Relaxed structures: amorphous Fe76B12Ti7Hf5

A learned potential made each cell by melting and quenching, and DFT then relaxed it at 0 K.

A cell of the glass, with its volume free (12 B, 76 Fe, 5 Hf and 7 Ti atoms), relaxed in r2SCAN:
100
Lattice="10.5935 0 0 0 10.5935 0 0 0 10.5935" pbc="T T T"
Fe 4.845 2.707 0.05
Ti 3.057 5.377 0.156
Hf 7.631 9.628 0.227
Fe 7.417 1.851 0.376
Fe 0.645 7.152 0.678
B 9.874 8.931 0.7
Fe 5.144 8.995 0.695
Fe 2.927 8.22 0.788
Fe 5.496 4.96 0.984
B 6.471 7.216 0.972
Fe 9.679 0.611 1.125
Fe 1.06 9.806 1.172
Fe 8.281 3.893 1.324
Fe 0.903 4.281 1.268
Fe 8.649 7.24 1.4
B 3.726 1.934 1.605
Fe 5.436 0.551 1.663
Fe 1.57 1.748 1.773
Fe 3.361 3.954 2.175
Fe 4.606 6.76 2.188
Fe 5.768 2.86 2.333
Fe 3.113 10.512 2.376
Fe 10.034 2.675 2.545
Fe 1.974 6.106 2.501
Fe 9.822 5.337 2.605
Fe 6.992 5.803 2.645
Fe 6.704 8.689 2.642
Fe 9.142 9.32 2.629
B 10.383 7.392 2.799
Ti 7.811 0.954 2.953
Fe 1.685 8.417 3.042
Fe 4.242 8.753 3.309
Fe 0.756 0.193 3.53
Fe 3.412 1.948 3.688
B 1.258 2.099 3.768
Fe 7.923 3.6 3.78
Fe 5.132 4.739 3.843
Fe 1.3 4.064 3.861
Fe 8.52 7.065 3.98
Fe 5.476 0.022 4.14
B 9.469 0.035 4.363
Fe 0.499 6.385 4.518
Fe 5.929 7.377 4.459
Fe 10.387 8.776 4.457
Fe 5.991 2.406 4.726
Fe 10.057 2.092 4.789
Hf 3.092 6.831 4.937
Fe 2.606 9.851 4.967
Fe 9.668 4.564 5.15
Ti 7.719 9.357 5.231
Fe 3.356 3.833 5.328
Fe 7.324 5.337 5.428
Fe 8.086 1.144 5.569
Fe 1.792 1.716 5.734
Fe 4.096 1.188 5.896
B 0.995 8.03 5.874
Fe 5.11 5.819 6.005
Fe 9.494 7.343 6.142
Fe 4.775 9.189 6.11
Fe 7.68 3.278 6.627
Fe 5.336 3.581 6.575
Ti 1.146 3.902 6.595
Hf 0.052 10.407 6.561
Fe 7.029 7.374 6.768
Fe 6.193 1.02 6.87
Fe 9.825 2.642 7.022
Fe 1.153 6.238 6.992
Fe 2.555 8.378 7.136
Fe 2.658 0.096 7.511
Fe 3.31 5.337 7.6
B 4.613 0.191 7.848
Ti 9.148 5.53 7.829
Fe 4.769 7.323 7.752
Fe 8.578 8.971 7.885
Fe 0.229 8.158 7.97
Fe 6.33 9.484 8.036
Hf 3.54 2.603 8.16
Ti 6.147 5.149 8.398
Hf 8.393 1.061 8.48
Fe 0.98 1.626 8.576
Fe 6.25 2.657 8.68
B 10.354 3.447 8.711
Fe 4.11 9.103 9.042
Fe 1.349 4.612 9.114
B 0.45 6.446 9.091
Fe 2.444 7.093 9.133
Fe 8.33 3.647 9.242
Fe 6.942 7.566 9.254
Fe 1.678 9.489 9.368
Fe 10.121 10.119 9.537
Fe 5.718 0.577 9.646
Fe 9.416 7.605 9.764
Fe 4.86 6.875 10.154
Fe 9.9 5.176 10.319
Ti 3.262 0.433 10.411
B 6.645 3.776 10.404
B 0.911 0.881 10.495
Fe 10.255 2.597 10.547
Fe 2.342 2.792 10.5
Fe 7.535 5.71 10.497

A cell of the glass, with its volume free (12 B, 76 Fe, 5 Hf and 7 Ti atoms), relaxed in r2SCAN:
100
Lattice="10.5999 0 0 0 10.5999 0 0 0 10.5999" pbc="T T T"
Fe 6.46 4.327 0.108
Fe 3.272 3.869 0.161
Fe 2.19 6.439 0.481
Fe 3.366 8.883 0.539
B 1.316 8.461 0.558
Fe 6.106 6.645 0.677
Fe 8.547 5.806 0.909
Ti 3.409 1.179 1.053
Fe 5.719 8.87 1.15
Fe 5.743 0.674 1.334
Fe 1.423 2.59 1.368
B 10.486 6.094 1.357
B 2.002 4.556 1.62
Hf 8.369 10.317 1.646
Fe 1.066 10.388 1.554
Fe 4.205 5.487 1.691
Ti 7.985 2.747 1.789
Fe 5.434 3.004 1.887
Fe 10.094 4.094 1.93
Fe 10.2 8.086 2.016
Fe 6.784 5.115 2.435
Fe 7.563 7.655 2.377
Fe 10.278 1.687 2.683
Fe 1.32 6.1 2.667
Fe 2.259 8.236 2.664
Fe 3.271 3.468 2.808
Fe 3.874 9.912 2.824
B 6.647 1.305 3.094
Fe 5.016 7.327 3.1
Fe 2.005 1.365 3.359
Fe 6.263 9.843 3.365
Fe 9.435 6.081 3.55
Fe 4.567 1.589 3.748
Fe 1.073 3.754 3.719
Fe 0.128 10.138 3.78
Fe 9.122 3.459 3.974
Fe 8.481 1.051 4.084
Fe 6.764 3.155 4.071
Fe 4.952 4.641 4.102
Fe 8.759 8.764 4.108
Fe 7.019 6.367 4.346
Fe 3.026 5.999 4.38
B 0.88 5.593 4.472
B 4.687 10.174 4.808
Ti 0.978 7.79 4.869
Fe 2.439 10.325 4.923
Fe 3.816 8.291 5.045
Fe 6.305 0.841 5.246
B 8.17 4.881 5.201
B 5.041 6.503 5.218
Fe 2.938 2.978 5.283
Fe 6.363 8.438 5.267
Hf 0.116 2.001 5.653
Fe 10.112 4.9 5.654
Fe 7.873 2.686 6.087
Fe 5.376 3.014 6.083
Fe 4.056 1.029 6.212
Fe 1.757 4.846 6.186
Ti 8.631 7.183 6.178
Fe 0.228 9.758 6.189
Fe 6.526 5.165 6.38
Hf 8.34 10.399 6.462
Fe 4.113 5.04 6.566
Fe 5.193 9.723 6.928
Fe 2.889 7.069 6.991
B 1.91 3.12 7.248
Fe 5.55 7.196 7.208
B 0.93 8.078 7.225
Fe 2.441 9.432 7.191
Fe 1.987 1.136 7.262
Fe 8.731 4.435 7.383
Fe 0.068 6.327 7.495
Fe 6.307 1.225 7.841
Fe 3.874 3.046 7.973
Fe 7.12 8.753 8.078
Fe 10.556 0.469 8.247
Fe 8.672 2.039 8.2
Fe 0.09 3.295 8.217
Fe 9.662 8.541 8.208
Fe 6.557 3.636 8.337
Ti 1.892 5.082 8.667
Ti 3.911 0.488 8.797
Fe 4.21 8.554 8.829
Hf 7.746 6.235 8.916
B 10.02 5.139 8.964
Fe 1.797 7.855 9.136
Hf 4.6 5.795 9.276
Fe 8.395 10.484 9.271
Fe 1.931 2.294 9.471
B 6.028 7.921 9.657
Fe 1.767 10.252 9.689
Fe 6.074 10.144 9.781
Fe 8.747 3.831 9.946
Fe 5.017 2.433 9.977
Fe 10.381 6.89 10.076
Fe 7.269 1.791 10.217
Fe 10.257 9.422 10.384
Ti 10.129 1.658 10.526
Fe 8.047 8.253 10.542
Fe 0.579 4.494 10.595

A cell of the glass, with its volume free (12 B, 76 Fe, 5 Hf and 7 Ti atoms), relaxed in r2SCAN:
100
Lattice="10.5723 0 0 0 10.5723 0 0 0 10.5723" pbc="T T T"
Fe 10.187 7.173 0.163
Fe 2.918 1.64 0.287
B 7.649 3.382 0.613
Fe 3.12 3.927 0.554
Fe 0.743 4.148 0.72
Fe 4.331 6.003 0.719
Fe 6.713 5.366 0.772
Fe 2.395 7.853 0.808
Fe 5.387 3.288 0.888
Fe 9.045 4.889 0.899
Fe 7.852 7.526 0.867
Fe 7.295 10.077 0.915
Fe 4.905 0.521 0.97
B 2.324 5.706 1.213
Ti 5.256 8.303 1.212
Fe 9.604 9.719 1.331
Ti 1.617 10.456 1.583
Hf 9.58 2.02 1.733
Fe 6.97 1.679 1.754
Fe 0.584 6.227 2.014
B 9.523 7.852 2.113
B 3.587 2.726 2.233
Fe 1.571 2.36 2.261
Fe 0.878 8.445 2.673
Fe 3.512 9.307 2.727
Fe 4.648 4.488 2.815
Fe 6.036 6.396 2.773
Fe 3.254 6.884 2.796
Fe 7.417 8.437 2.935
Fe 2.252 4.528 2.988
Hf 7.426 3.932 3.131
Fe 8.886 6.24 3.124
Fe 5.855 10.338 3.054
Fe 10.316 4.262 3.176
Fe 5.24 2.108 3.292
Fe 8.248 0.337 3.401
Fe 3.085 0.929 3.459
Fe 0.141 0.17 3.703
B 1.882 9.698 3.988
Fe 5.136 8.172 4.057
Fe 9.392 8.627 4.176
Fe 1.275 6.739 4.276
Fe 0.91 2.225 4.56
Fe 3.308 2.973 4.751
B 9.077 4.807 4.801
Fe 9.246 2.668 4.943
Ti 3.838 5.818 4.927
Fe 4.643 0.015 5.117
Fe 7.051 9.503 5.125
Ti 6.736 1.65 5.247
Fe 5.483 3.943 5.176
Hf 7.194 6.695 5.178
Fe 3.078 8.539 5.274
Ti 1.053 4.542 5.395
Fe 9.33 0.287 5.706
Fe 9.87 6.537 5.66
Fe 0.654 8.748 5.721
Ti 2.028 0.337 6.006
B 5.172 8.871 6.041
Fe 7.667 4.19 6.178
Fe 1.883 6.605 6.651
Fe 8.777 8.646 6.654
Fe 4.248 1.61 6.897
Fe 1.915 2.701 6.923
Fe 4.172 7.238 7.032
Fe 3.535 4.487 7.146
Fe 9.811 3.883 7.185
Fe 5.942 5.618 7.286
B 0.101 5.738 7.339
Fe 6.755 0.016 7.362
Fe 8.135 2.131 7.468
Fe 5.89 3.241 7.473
Fe 6.436 8.121 7.465
Fe 10.458 1.619 7.609
B 1.342 4.602 7.636
B 8.789 0.094 7.692
Fe 8.412 6.315 7.726
Fe 4.272 9.822 7.656
Fe 2.191 8.702 7.946
Fe 0.085 9.916 7.859
Fe 10.565 7.583 8.133
Fe 2.254 0.736 8.516
Fe 3.782 2.788 8.942
Fe 7.539 4.371 9.108
Fe 1.337 3.223 9.161
Fe 10.116 5.172 9.249
Ti 8.45 8.689 9.235
B 4.281 0.723 9.284
Fe 4.965 4.827 9.313
Hf 2.135 6.054 9.365
Fe 4.251 7.728 9.364
Fe 6.445 6.836 9.459
Fe 5.837 9.626 9.546
Hf 6.485 1.784 9.597
Fe 8.88 0.521 9.71
Fe 9.351 2.908 9.671
B 8.396 6.23 9.903
Fe 0.722 9.193 10.052
Fe 0.549 1.173 10.203
Fe 3.262 9.759 10.205

A cell of the glass, with its volume free (12 B, 76 Fe, 5 Hf and 7 Ti atoms), relaxed in r2SCAN:
100
Lattice="10.5861 0 0 0 10.5861 0 0 0 10.5861" pbc="T T T"
Fe 9.924 0.608 0.149
Fe 7.552 1.328 0.188
Ti 0.886 4.692 0.185
Fe 4.255 9.405 0.193
Fe 1.587 9.804 0.197
B 6.403 10.001 0.163
Fe 5.529 6.122 0.345
B 2.999 0.776 0.37
Fe 5.034 1.133 0.377
Fe 8.653 7.35 0.413
Fe 5.829 3.395 0.566
Fe 3.503 4.769 0.766
Fe 9.476 3.033 0.9
Fe 7.63 5.052 1.135
Fe 0.279 7.387 1.183
Fe 8.163 9.557 1.31
Fe 3.172 2.586 1.406
Fe 1.267 0.954 1.748
Fe 6.021 8.408 1.665
Fe 6.409 0.432 2.153
B 6.491 6.417 2.19
Fe 4.166 6.829 2.245
Fe 3.781 0.013 2.284
Fe 9.052 1.077 2.347
Fe 9.794 5.296 2.317
Fe 1.812 5.909 2.255
Fe 2.263 8.578 2.346
Fe 7.456 3.018 2.366
Fe 10.475 9.566 2.357
Fe 0.979 3.354 2.49
Fe 5.389 4.671 2.602
Fe 8.313 7.497 2.844
Fe 5.014 2.243 2.922
B 4.538 8.587 3.348
B 1.802 10.456 3.411
Fe 2.713 1.755 3.638
Fe 3.12 4.34 3.587
Fe 0.027 7.367 3.642
Fe 7.582 5.174 3.755
Fe 9.487 3.258 3.871
Fe 6.615 9.426 3.919
Fe 0.18 1.119 3.978
Fe 5.941 7.085 3.978
Ti 7.588 1.346 4.361
Fe 0.78 5.202 4.376
Hf 2.742 7.108 4.531
Fe 3.392 9.782 4.485
Fe 9.072 9.63 4.556
Fe 6.003 3.458 4.687
Fe 0.868 9.359 4.851
Fe 5.075 0.768 4.984
Fe 1.237 3.067 5.146
Fe 4.785 5.466 5.142
Fe 7.917 7.538 5.341
Fe 3.764 2.914 5.455
B 8.064 3.437 5.477
Fe 9.297 5.205 5.482
Fe 4.939 8.435 5.601
Ti 2.233 0.779 5.901
Fe 2.509 4.925 6.18
Fe 7.03 5.106 6.231
Ti 0.241 7.39 6.248
Hf 9.784 1.686 6.39
Fe 6.761 2.192 6.607
Fe 2.638 8.784 6.601
B 3.96 6.806 6.712
Hf 6.864 9.894 6.717
B 4.24 10.159 6.661
B 0.877 9.776 6.896
Fe 6.001 6.958 7.099
Fe 9.452 9.468 7.121
Fe 4.464 1.565 7.276
Ti 4.65 4.244 7.369
Ti 0.18 4.705 7.46
Fe 2.007 2.658 7.614
Fe 8.339 3.802 7.707
Fe 2.246 6.663 7.767
Hf 8.462 7.047 8.037
Fe 4.407 8.564 8.152
Fe 8.265 1.321 8.501
Fe 0.257 0.43 8.557
Fe 1.311 8.74 8.554
Ti 2.942 0.113 8.689
Fe 4.45 6.319 8.844
Fe 5.711 0.187 8.887
Fe 6.152 2.602 8.924
Fe 2.586 4.593 8.967
Fe 6.681 4.908 8.992
Fe 10.115 2.816 9.067
Fe 0.242 6.694 9.195
Fe 8.013 9.725 9.281
Fe 3.75 2.52 9.52
Fe 6.303 8.086 9.625
B 4.726 4.409 9.691
Fe 9.141 5.064 9.845
B 7.94 3.325 9.891
B 7.369 6.315 10.049
Fe 10.06 8.913 9.983
Fe 1.446 1.99 10.146
Hf 2.69 7.216 10.464
